Relaxed surfaces of Li19C48Ga8 (P-3m1)

Miller indices refer to the conventional cell with roughly a = 4.3 Å, c = 47.0 Å. A slab's termination, or an adsorbate's site, needn't be the most stable one. Unless it was free, the lattice is the bulk crystal's, which may come from another functional.

A (10-10) slab (240 C, 40 Ga and 95 Li atoms), relaxed in r2SCAN+rVV10 with the first 75 atoms held:
375
Lattice="4.304 0 0 0 46.9522 0 0 0 33.9409" pbc="T T F"
C 1.434 1.804 15.727
C 2.87 1.804 15.727
C 1.434 5.411 15.727
C 2.87 5.411 15.727
C 1.434 9.022 15.728
C 2.87 9.022 15.728
C 1.434 12.647 15.729
C 2.87 12.647 15.729
Li 0 15.944 15.728
Li 0 18.474 15.728
Ga 0 21.198 15.728
Li 0 23.898 15.728
Li 0 26.557 15.728
Ga 0 29.466 15.728
Li 0 32.281 15.728
C 1.436 34.306 15.728
C 2.868 34.306 15.728
Li 0 36.12 15.728
C 1.435 37.931 15.727
C 2.869 37.931 15.727
C 1.434 41.541 15.727
C 2.87 41.541 15.727
C 1.434 45.148 15.727
C 2.87 45.148 15.727
Li 2.152 0 16.97
C 0.716 1.804 16.97
C 3.588 1.804 16.97
Li 2.152 3.609 16.97
C 0.716 5.411 16.971
C 3.588 5.411 16.971
Li 2.152 7.215 16.97
C 0.717 9.022 16.97
C 3.587 9.022 16.97
C 0.718 12.647 16.97
C 3.586 12.647 16.97
Ga 2.152 16.601 16.97
Li 2.152 19.38 16.97
Ga 2.152 22.121 16.97
Ga 2.152 24.831 16.97
Li 2.152 27.573 16.97
Ga 2.152 30.351 16.97
C 0.718 34.306 16.971
C 3.586 34.306 16.971
C 0.717 37.931 16.971
C 3.587 37.931 16.971
Li 2.152 39.737 16.97
C 0.716 41.541 16.97
C 3.588 41.541 16.97
Li 2.152 43.344 16.97
C 0.716 45.148 16.97
C 3.588 45.148 16.97
C 1.434 1.804 18.214
C 2.87 1.804 18.214
C 1.434 5.411 18.214
C 2.87 5.411 18.214
C 1.435 9.022 18.214
C 2.869 9.022 18.214
Li 0 10.832 18.213
C 1.436 12.647 18.213
C 2.868 12.647 18.213
Li 0 14.671 18.213
Ga 0 17.486 18.213
Li 0 20.396 18.213
Li 0 23.054 18.213
Ga 0 25.754 18.213
Li 0 28.478 18.213
Li 0 31.008 18.213
C 1.434 34.306 18.212
C 2.87 34.306 18.212
C 1.434 37.931 18.213
C 2.87 37.931 18.213
C 1.434 41.541 18.214
C 2.87 41.541 18.214
C 1.434 45.148 18.214
C 2.87 45.148 18.214
C 0.651 34.511 7.133
C 3.653 34.511 7.133
Li 0 36.762 7.074
Li 2.152 0.24 7.376
Li 2.152 3.993 7.394
Li 2.152 7.784 7.427
Li 2.152 39.707 7.372
Li 2.152 43.461 7.36
Li 0 32.398 7.834
Li 0 26.748 8.077
Li 0 11.338 8.161
Li 0 18.204 8.162
Li 0 23.91 8.186
C 1.49 2.127 8.346
C 2.814 2.127 8.346
C 1.445 34.364 8.308
C 2.859 34.364 8.308
C 1.477 37.844 8.301
C 2.827 37.844 8.301
C 1.491 41.601 8.336
C 2.813 41.601 8.336
C 1.49 45.33 8.339
C 2.814 45.33 8.339
C 1.49 5.896 8.358
C 2.814 5.896 8.358
C 1.488 9.708 8.391
C 2.816 9.708 8.391
Li 0 14.812 8.45
Ga 0 21.206 8.517
Ga 0 29.534 8.454
Li 2.152 19.746 9.043
Ga 2.152 22.425 9.192
Ga 2.152 25.117 9.332
Ga 2.152 17.021 9.359
Li 2.152 27.77 9.429
Ga 2.152 30.411 9.388
C 0.71 2.022 9.54
C 3.594 2.022 9.54
C 0.71 5.741 9.547
C 3.594 5.741 9.547
C 0.713 34.29 9.536
C 3.591 34.29 9.536
C 0.717 37.889 9.516
C 3.587 37.889 9.516
C 0.71 41.573 9.533
C 3.594 41.573 9.533
C 0.71 45.271 9.537
C 3.594 45.271 9.537
C 0.715 9.469 9.574
C 3.589 9.469 9.574
C 0.671 13.068 9.585
C 3.633 13.068 9.585
Ga 0 17.197 10.724
Li 0 23.03 10.691
Ga 0 25.785 10.666
Li 0 31.179 10.701
C 1.433 37.92 10.745
C 2.871 37.92 10.745
C 1.436 1.933 10.755
C 2.868 1.933 10.755
C 1.435 5.605 10.758
C 2.869 5.605 10.758
C 1.437 9.309 10.788
C 2.867 9.309 10.788
C 1.441 12.804 10.773
C 2.863 12.804 10.773
Li 0 19.999 10.806
C 1.436 34.256 10.777
C 2.868 34.256 10.777
C 1.435 41.555 10.752
C 2.869 41.555 10.752
C 1.435 45.22 10.754
C 2.868 45.22 10.754
Li 0 28.515 10.896
Li 0 14.563 11.059
Ga 2.152 21.239 11.837
Li 2.152 15.979 11.916
Li 2.152 18.474 11.869
Li 2.152 23.974 11.856
Li 2.152 26.618 11.916
Li 2.152 36.104 11.938
C 0.718 1.865 11.995
C 3.586 1.865 11.995
C 0.718 5.501 11.996
C 3.586 5.501 11.996
C 0.714 9.183 12.014
C 3.59 9.183 12.014
C 0.715 12.642 11.998
C 3.589 12.642 11.998
Ga 2.152 29.589 11.963
C 0.712 34.276 12.014
C 3.592 34.276 12.014
C 0.715 37.915 11.995
C 3.589 37.915 11.995
C 0.718 41.545 11.994
C 3.586 41.545 11.994
C 0.718 45.181 11.995
C 3.586 45.181 11.995
Li 2.152 32.319 12.133
Li 0 0.028 13.178
C 1.439 1.832 13.242
C 2.865 1.832 13.242
Li 0 3.653 13.18
C 1.439 5.453 13.242
C 2.865 5.453 13.242
Li 0 7.291 13.153
C 1.436 9.079 13.246
C 2.868 9.079 13.246
C 1.436 12.614 13.244
C 2.868 12.614 13.244
Ga 0 22.126 13.165
Ga 0 24.839 13.207
Ga 0 30.43 13.246
C 1.437 37.917 13.24
C 2.867 37.917 13.24
Li 0 39.729 13.18
C 1.438 41.541 13.241
C 2.866 41.541 13.241
Li 0 43.354 13.177
C 1.438 45.163 13.242
C 2.865 45.163 13.242
Ga 0 16.618 13.252
Li 0 19.366 13.342
Li 0 27.58 13.299
C 1.438 34.301 13.256
C 2.866 34.301 13.256
Li 2.152 20.426 14.426
Li 2.152 23.092 14.426
Ga 2.152 25.778 14.445
C 0.715 1.816 14.487
C 3.589 1.816 14.487
C 0.715 5.43 14.487
C 3.589 5.43 14.487
C 0.715 9.035 14.491
C 3.589 9.035 14.491
Li 2.152 10.836 14.49
C 0.714 12.625 14.484
C 3.59 12.625 14.484
Li 2.152 14.68 14.481
Ga 2.152 17.502 14.473
Li 2.152 28.512 14.472
Li 2.152 31.042 14.54
C 0.717 34.312 14.489
C 3.587 34.312 14.489
C 0.716 37.925 14.485
C 3.588 37.925 14.485
C 0.715 41.54 14.486
C 3.589 41.54 14.486
C 0.715 45.154 14.486
C 3.589 45.154 14.486
Li 2.152 15.91 19.401
C 0.715 1.798 19.454
C 3.589 1.798 19.454
C 0.715 5.412 19.455
C 3.589 5.412 19.455
C 0.716 9.027 19.456
C 3.588 9.027 19.456
C 0.717 12.64 19.452
C 3.587 12.64 19.452
Li 2.152 18.44 19.469
Ga 2.152 21.174 19.496
Li 2.152 23.86 19.515
Li 2.152 26.526 19.515
Ga 2.152 29.45 19.468
Li 2.152 32.272 19.46
C 0.714 34.327 19.457
C 3.59 34.327 19.457
Li 2.152 36.116 19.451
C 0.715 37.917 19.45
C 3.589 37.917 19.45
C 0.715 41.522 19.454
C 3.589 41.522 19.454
C 0.715 45.136 19.454
C 3.589 45.136 19.454
Li 0 19.372 20.642
Li 0 27.587 20.599
C 1.438 1.789 20.699
C 2.865 1.789 20.699
C 1.438 5.411 20.699
C 2.866 5.411 20.699
C 1.437 9.035 20.701
C 2.867 9.035 20.701
C 1.438 12.651 20.685
C 2.866 12.651 20.685
Ga 0 16.522 20.695
Ga 0 22.113 20.733
Ga 0 30.334 20.689
C 1.436 34.338 20.696
C 2.868 34.338 20.696
C 1.436 37.873 20.695
C 2.868 37.873 20.695
C 1.439 41.5 20.698
C 2.865 41.5 20.698
C 1.439 45.12 20.699
C 2.865 45.12 20.699
Li 0 3.598 20.764
Li 0 7.223 20.761
Ga 0 24.826 20.776
Li 0 39.661 20.788
Li 0 43.299 20.761
Li 0 46.924 20.763
Li 2.152 14.633 21.808
C 0.718 1.771 21.946
C 3.586 1.771 21.946
C 0.718 5.408 21.947
C 3.586 5.408 21.947
C 0.715 9.037 21.945
C 3.589 9.037 21.945
C 0.712 12.677 21.927
C 3.592 12.677 21.927
C 0.715 34.31 21.943
C 3.589 34.31 21.943
C 0.714 37.769 21.927
C 3.59 37.769 21.927
C 0.718 41.451 21.945
C 3.586 41.451 21.945
C 0.718 45.087 21.945
C 3.586 45.087 21.945
Li 2.152 10.848 22.002
Ga 2.152 17.364 21.977
Li 2.152 20.334 22.024
Li 2.152 30.973 22.025
Li 2.152 22.979 22.085
Ga 2.152 25.713 22.104
Li 2.152 28.478 22.072
Li 0 32.389 22.882
Li 0 18.437 23.045
Li 0 26.953 23.135
C 1.435 1.732 23.187
C 2.868 1.732 23.187
C 1.435 5.397 23.189
C 2.869 5.397 23.189
C 1.433 9.032 23.195
C 2.871 9.032 23.195
C 1.436 12.696 23.164
C 2.868 12.696 23.164
Li 0 15.773 23.24
Li 0 23.922 23.25
Ga 0 29.755 23.217
C 1.441 34.148 23.168
C 2.863 34.148 23.168
C 1.437 37.643 23.153
C 2.867 37.643 23.153
C 1.435 41.347 23.183
C 2.869 41.347 23.183
C 1.436 45.019 23.186
C 2.868 45.019 23.186
Ga 0 21.167 23.275
C 0.71 1.681 24.404
C 3.594 1.681 24.404
C 0.71 5.38 24.408
C 3.594 5.38 24.408
C 0.717 9.064 24.424
C 3.587 9.064 24.424
C 0.713 12.662 24.405
C 3.591 12.662 24.405
C 0.671 33.884 24.356
C 3.633 33.884 24.356
C 0.715 37.483 24.367
C 3.589 37.483 24.367
C 0.71 41.212 24.394
C 3.594 41.212 24.394
C 0.71 44.93 24.401
C 3.594 44.93 24.401
Li 2.152 19.183 24.512
Ga 2.152 16.541 24.552
Ga 2.152 21.836 24.609
Ga 2.152 29.931 24.582
Ga 2.152 24.527 24.749
Li 2.152 27.207 24.898
Ga 0 25.746 25.424
Ga 0 17.418 25.487
Li 0 32.14 25.491
C 1.49 1.622 25.602
C 2.814 1.622 25.602
C 1.491 5.351 25.605
C 2.813 5.351 25.605
C 1.477 9.108 25.64
C 2.827 9.108 25.64
C 1.445 12.588 25.633
C 2.859 12.588 25.633
C 1.488 37.244 25.55
C 2.816 37.244 25.55
C 1.49 41.056 25.583
C 2.814 41.056 25.583
C 1.49 44.825 25.595
C 2.814 44.825 25.595
Li 0 23.042 25.755
Li 0 28.749 25.779
Li 0 35.614 25.78
Li 0 20.204 25.864
Li 0 14.555 26.107
Li 2.152 39.168 26.514
Li 2.152 42.959 26.547
Li 2.152 3.491 26.581
Li 2.152 7.245 26.569
Li 2.152 46.712 26.565
C 0.651 12.441 26.808
C 3.653 12.441 26.808
Li 0 10.19 26.867

A (10-13) slab (144 C, 24 Ga and 57 Li atoms), relaxed in r2SCAN+rVV10 with the first 84 atoms held:
225
Lattice="4.304 0 0 2.152 48.2654 0 0 0 24.8466" pbc="T T F"
Ga 2.152 20.655 10.527
C 2.869 36.898 10.565
C 5.739 36.898 10.565
Li 4.304 5.291 10.7
Ga 4.304 15.859 10.662
C 2.87 48.005 10.656
C 5.738 48.005 10.656
C 0.718 10.863 10.75
C 3.586 10.863 10.75
C 3.586 33.085 10.932
C 5.022 33.085 10.932
Ga 4.304 28.088 11.02
Li 4.304 38.656 10.983
C 3.586 44.208 11.026
C 5.022 44.208 11.026
C 1.435 7.049 11.118
C 2.869 7.049 11.118
Ga 2.152 23.292 11.155
Li 4.304 18.689 11.336
C 2.868 40.411 11.4
C 5.74 40.411 11.4
C 0.718 3.249 11.492
C 3.586 3.249 11.492
Li 2.152 14.071 11.513
Li 4.304 30.827 11.673
Li 2.152 25.959 11.79
C 3.586 36.611 11.773
C 5.022 36.611 11.773
Li 4.304 42.164 11.818
C 3.586 47.718 11.862
C 5.022 47.718 11.862
C 1.434 10.576 11.957
C 2.87 10.576 11.957
Li 4.304 21.275 11.952
Li 2.152 16.532 12.1
C 2.868 32.796 12.142
C 5.74 32.796 12.142
C 2.868 43.92 12.236
C 5.74 43.92 12.236
C 0.717 6.761 12.328
C 3.587 6.761 12.328
Ga 2.152 28.662 12.434
Ga 4.304 23.902 12.578
Li 4.304 34.561 12.562
C 3.586 40.122 12.61
C 5.022 40.122 12.61
C 1.434 2.962 12.698
C 2.87 2.962 12.698
Li 2.152 8.523 12.747
Ga 2.152 19.182 12.731
Li 4.304 45.675 12.654
Ga 4.304 14.422 12.874
C 2.869 36.323 12.981
C 5.739 36.323 12.981
C 2.868 47.43 13.072
C 5.74 47.43 13.072
C 0.716 10.288 13.167
C 3.588 10.288 13.167
Li 4.304 26.552 13.209
Li 2.152 21.809 13.356
C 3.586 32.508 13.351
C 5.022 32.508 13.351
C 3.586 43.632 13.446
C 5.022 43.632 13.446
Li 2.152 0.92 13.49
C 1.434 6.473 13.536
C 2.87 6.473 13.536
Li 4.304 17.125 13.518
Li 2.152 12.257 13.636
Li 4.304 29.013 13.795
C 2.87 39.835 13.817
C 5.738 39.835 13.817
C 0.716 2.674 13.908
C 3.588 2.674 13.908
Li 2.152 24.395 13.972
Ga 4.304 19.792 14.153
C 3.587 36.035 14.191
C 5.021 36.035 14.191
Li 2.152 4.428 14.326
Ga 2.152 14.996 14.288
C 3.586 47.142 14.282
C 5.022 47.142 14.282
C 1.434 10 14.376
C 2.87 10 14.376
Li 4.304 13.159 5.974
Li 2.152 47.195 6.546
Li 2.152 36.131 6.731
Li 4.304 2.502 6.825
Ga 2.152 14.436 6.832
Li 2.152 6.139 6.96
Li 4.304 9.892 7.043
Li 2.152 42.787 6.962
C 1.487 0.656 7.109
C 2.817 0.656 7.109
Li 2.152 39.646 7.285
C 1.456 12.375 7.397
C 2.848 12.375 7.397
C 0.668 7.848 7.53
C 3.636 7.848 7.53
C 2.812 34.227 7.458
C 5.796 34.227 7.458
C 2.806 45.133 7.487
C 5.802 45.133 7.487
Li 2.152 19.307 7.602
Li 4.304 26.898 7.599
Ga 2.152 29.157 7.551
Li 2.152 32.015 7.688
Ga 4.304 24.007 7.773
C 3.626 41.349 7.812
C 4.982 41.349 7.812
C 1.487 4.037 7.882
C 2.817 4.037 7.882
Li 2.152 22.186 8.094
C 2.813 37.62 8.229
C 5.794 37.62 8.229
C 0.718 0.361 8.28
C 3.586 0.361 8.28
Li 4.304 17.104 8.261
C 0.725 11.685 8.426
C 3.579 11.685 8.426
Li 4.304 13.86 8.617
C 3.593 33.775 8.561
C 5.015 33.775 8.561
C 3.597 44.827 8.642
C 5.011 44.827 8.642
C 1.44 7.631 8.717
C 2.864 7.631 8.717
Ga 2.152 24.828 8.746
Ga 4.304 29.51 8.685
Ga 4.304 20.031 9.008
C 2.871 41.058 8.998
C 5.737 41.058 8.998
C 0.716 3.811 9.075
C 3.588 3.811 9.075
Ga 2.152 15.64 9.248
C 3.594 37.244 9.375
C 5.014 37.244 9.375
C 1.438 0.048 9.472
C 2.866 0.048 9.472
Li 2.152 27.367 9.508
C 1.438 11.216 9.578
C 2.866 11.216 9.578
C 2.867 33.417 9.737
C 5.741 33.417 9.737
C 2.867 44.516 9.823
C 5.741 44.516 9.823
C 0.714 7.361 9.918
C 3.59 7.361 9.918
Li 4.304 22.546 9.851
Li 2.152 18.099 9.984
Li 2.152 29.928 10.16
C 3.587 40.729 10.192
C 5.021 40.729 10.192
C 1.434 3.526 10.283
C 2.87 3.526 10.283
Li 4.304 25.325 10.254
C 1.437 32.126 14.532
C 2.867 32.126 14.532
Ga 2.152 27.278 14.653
C 2.868 43.369 14.658
C 5.74 43.369 14.658
C 0.714 6.291 14.762
C 3.59 6.291 14.762
Ga 4.304 22.47 14.871
C 3.584 39.688 15.043
C 5.023 39.688 15.043
C 1.432 2.35 15.117
C 2.872 2.35 15.117
Li 2.152 17.735 15.106
Li 2.152 29.915 15.094
Li 2.152 37.815 15.114
Li 4.304 13.185 15.231
Li 4.304 25.056 15.303
C 2.87 35.593 15.357
C 5.738 35.593 15.357
Li 2.152 20.562 15.458
C 2.874 46.813 15.482
C 5.734 46.813 15.482
C 0.728 9.77 15.602
C 3.576 9.77 15.602
C 3.594 31.637 15.665
C 5.014 31.637 15.665
C 3.597 43.152 15.859
C 5.011 43.152 15.859
C 1.45 6.218 15.994
C 2.854 6.218 15.994
Li 4.304 15.682 15.962
Ga 4.304 27.552 16.168
C 0.713 1.927 16.281
C 3.591 1.927 16.281
Ga 2.152 23.074 16.343
C 2.87 39.687 16.285
C 5.738 39.687 16.285
C 3.596 35.077 16.474
C 5.012 35.077 16.474
Ga 2.152 13.973 16.644
Ga 4.304 18.343 16.596
C 3.623 46.535 16.665
C 4.985 46.535 16.665
C 1.46 9.643 16.828
C 2.844 9.643 16.828
C 1.479 31.123 16.764
C 2.825 31.123 16.764
Li 2.152 25.964 16.974
C 2.806 42.993 17.04
C 5.802 42.993 17.04
C 0.639 6.282 17.158
C 3.665 6.282 17.158
C 1.495 1.354 17.31
C 2.809 1.354 17.31
Li 4.304 20.992 17.258
C 2.802 34.466 17.472
C 5.806 34.466 17.472
C 3.644 39.88 17.468
C 4.964 39.88 17.468
Li 4.304 11.019 17.58
Ga 2.152 19.211 17.579
Li 2.152 29.223 17.585
Li 2.152 45.137 17.568
Li 2.152 16.506 17.728
Li 4.304 23.873 17.703
Li 4.304 8.361 17.847
Li 2.152 47.935 17.75
Li 2.152 32.595 18.254
Li 2.152 41.269 18.353

A (10-12) slab (144 C, 24 Ga and 57 Li atoms), relaxed in r2SCAN+rVV10 with the first 82 atoms held:
225
Lattice="4.304 0 0 0 47.5403 0 0 0 24.9629" pbc="T T F"
C 1.434 44.2 10.473
C 2.87 44.2 10.473
C 0.717 36.877 10.57
C 3.587 36.877 10.57
Li 0 29.845 10.711
Li 2.152 22.629 10.823
C 0.717 7.546 10.946
C 3.587 7.546 10.946
Ga 0 15.227 10.906
Li 2.152 38.661 10.853
C 1.434 0.223 11.039
C 2.87 0.223 11.039
C 0.716 40.442 11.136
C 3.588 40.442 11.136
Li 2.152 9.335 11.229
Li 2.152 25.254 11.24
C 1.434 33.102 11.227
C 2.87 33.102 11.227
Li 0 17.971 11.342
Li 2.152 42.223 11.418
C 0.716 11.126 11.513
C 3.588 11.126 11.513
C 1.434 3.786 11.605
C 2.87 3.786 11.605
Ga 2.152 28.127 11.696
C 0.716 44.005 11.701
C 3.588 44.005 11.701
Li 2.152 13.126 11.831
Ga 0 20.678 11.772
C 1.434 36.682 11.797
C 2.87 36.682 11.797
Li 2.152 45.787 11.984
Li 2.152 30.908 12.138
C 1.434 7.351 12.172
C 2.87 7.351 12.172
Ga 0 23.355 12.197
C 0.716 0.028 12.267
C 3.588 0.028 12.267
Ga 2.152 15.906 12.272
C 1.434 40.247 12.364
C 2.87 40.247 12.364
C 0.716 32.907 12.456
C 3.588 32.907 12.456
Li 2.152 1.81 12.55
Li 0 26.063 12.627
C 1.434 10.931 12.741
C 2.87 10.931 12.741
Li 2.152 18.779 12.728
Li 2.152 34.699 12.74
C 0.716 3.591 12.833
C 3.588 3.591 12.833
C 1.434 43.81 12.93
C 2.87 43.81 12.93
C 0.717 36.487 13.023
C 3.587 36.487 13.023
Li 2.152 5.372 13.116
Li 2.152 21.405 13.145
Ga 0 28.807 13.062
Li 0 14.188 13.257
C 0.717 7.157 13.398
C 3.587 7.157 13.398
C 1.434 47.374 13.495
C 2.87 47.374 13.495
Ga 2.152 24.072 13.569
C 0.718 40.053 13.589
C 3.586 40.053 13.589
Li 0 16.687 13.654
C 1.434 32.712 13.683
C 2.87 32.712 13.683
C 0.718 10.737 13.967
C 3.586 10.737 13.967
Li 2.152 26.762 13.996
C 1.434 3.396 14.061
C 2.87 3.396 14.061
Ga 0 19.377 14.081
C 0.718 43.616 14.154
C 3.586 43.616 14.154
C 1.435 36.292 14.252
C 2.869 36.292 14.252
Li 2.152 29.261 14.392
Li 0 22.044 14.505
Li 0 38.077 14.534
Li 2.152 19.299 6.308
Li 2.152 28.83 6.595
Li 0 2.844 6.784
Li 0 35.734 6.836
Li 0 13.25 6.895
Li 0 6.577 6.965
Li 0 22.538 6.975
Li 0 10.258 7.115
Li 0 39.344 7.076
Li 0 42.906 7.139
Li 0 45.971 7.145
Ga 2.152 16.863 7.317
Li 0 25.717 7.301
C 0.657 0.829 7.438
C 3.647 0.829 7.438
C 1.485 8.444 7.381
C 2.819 8.444 7.381
C 1.484 41.084 7.501
C 2.82 41.084 7.501
C 0.66 33.836 7.642
C 3.644 33.836 7.642
C 1.456 12.107 7.925
C 2.848 12.107 7.925
C 0.661 4.604 8.025
C 3.643 4.604 8.025
Ga 0 28.695 8.043
Li 0 31.608 7.974
C 1.472 44.552 8.036
C 2.832 44.552 8.036
Ga 2.152 21.24 8.114
C 0.662 37.379 8.175
C 3.642 37.379 8.175
Ga 2.152 23.879 8.383
C 0.716 8.114 8.542
C 3.588 8.114 8.542
Ga 0 16.113 8.465
Li 0 19.157 8.522
C 1.444 0.598 8.61
C 2.86 0.598 8.61
Li 2.152 14.22 8.679
C 0.716 40.891 8.691
C 3.588 40.891 8.691
Li 2.152 26.557 8.838
C 1.441 33.519 8.794
C 2.863 33.519 8.794
C 0.725 11.676 9.085
C 3.579 11.676 9.085
C 1.444 4.331 9.198
C 2.86 4.331 9.198
C 0.721 44.384 9.242
C 3.583 44.384 9.242
Ga 2.152 29.218 9.31
C 1.443 37.116 9.355
C 2.861 37.116 9.355
Li 0 21.943 9.522
C 1.438 7.793 9.736
C 2.866 7.793 9.736
C 0.715 0.409 9.814
C 3.589 0.409 9.814
Ga 0 24.598 9.794
Li 2.152 17.031 9.93
C 1.437 40.664 9.91
C 2.867 40.664 9.91
C 0.715 33.3 10.002
C 3.589 33.3 10.002
C 1.432 11.369 10.289
C 2.872 11.369 10.289
Li 0 27.301 10.292
C 0.716 4.046 10.387
C 3.588 4.046 10.387
Ga 2.152 19.953 10.369
C 1.434 7.001 14.63
C 2.87 7.001 14.63
Ga 2.152 14.572 14.7
C 0.717 47.197 14.726
C 3.587 47.197 14.726
C 1.433 39.966 14.824
C 2.871 39.966 14.824
C 0.716 32.374 14.874
C 3.588 32.374 14.874
Li 2.152 17.294 14.989
Li 0 24.956 15.098
C 1.434 10.564 15.186
C 2.87 10.564 15.186
C 0.715 3.253 15.292
C 3.589 3.253 15.292
Li 0 12.486 15.346
Ga 0 27.714 15.352
C 0.718 35.933 15.445
C 3.586 35.933 15.445
C 1.437 43.512 15.373
C 2.867 43.512 15.373
Ga 2.152 20.072 15.458
C 0.721 6.826 15.856
C 3.583 6.826 15.856
C 1.444 47.049 15.939
C 2.86 47.049 15.939
Ga 0 15.073 15.98
Ga 2.152 22.726 15.962
C 1.443 31.948 16.017
C 2.861 31.948 16.017
C 0.717 40.012 16.063
C 3.587 40.012 16.063
C 0.721 10.363 16.42
C 3.583 10.363 16.42
C 1.444 3.137 16.504
C 2.859 3.137 16.504
Li 0 17.803 16.566
C 1.443 35.486 16.587
C 2.861 35.486 16.587
C 0.719 43.461 16.603
C 3.585 43.461 16.603
Ga 2.152 27.322 16.659
C 1.475 6.675 17.064
C 2.829 6.675 17.064
Li 0 20.665 17.081
C 0.66 31.476 17.115
C 3.644 31.476 17.115
C 0.659 46.96 17.135
C 3.645 46.96 17.135
Ga 0 23.434 17.156
C 1.495 40.24 17.23
C 2.809 40.24 17.23
Li 2.152 12.038 17.375
C 1.484 9.907 17.545
C 2.82 9.907 17.545
Li 2.152 15.821 17.483
Ga 2.152 18.673 17.571
Li 0 29.493 17.598
C 0.651 34.934 17.622
C 3.653 34.934 17.622
C 0.656 3.011 17.69
C 3.648 3.011 17.69
Li 0 26.372 17.76
C 1.486 43.451 17.812
C 2.818 43.451 17.812
Li 2.152 24.665 17.861
Li 0 5.282 18.005
Li 0 8.238 18.027
Li 0 41.708 18.328
Li 0 45.047 18.284
Li 0 1.046 18.453
Li 0 33.099 18.512
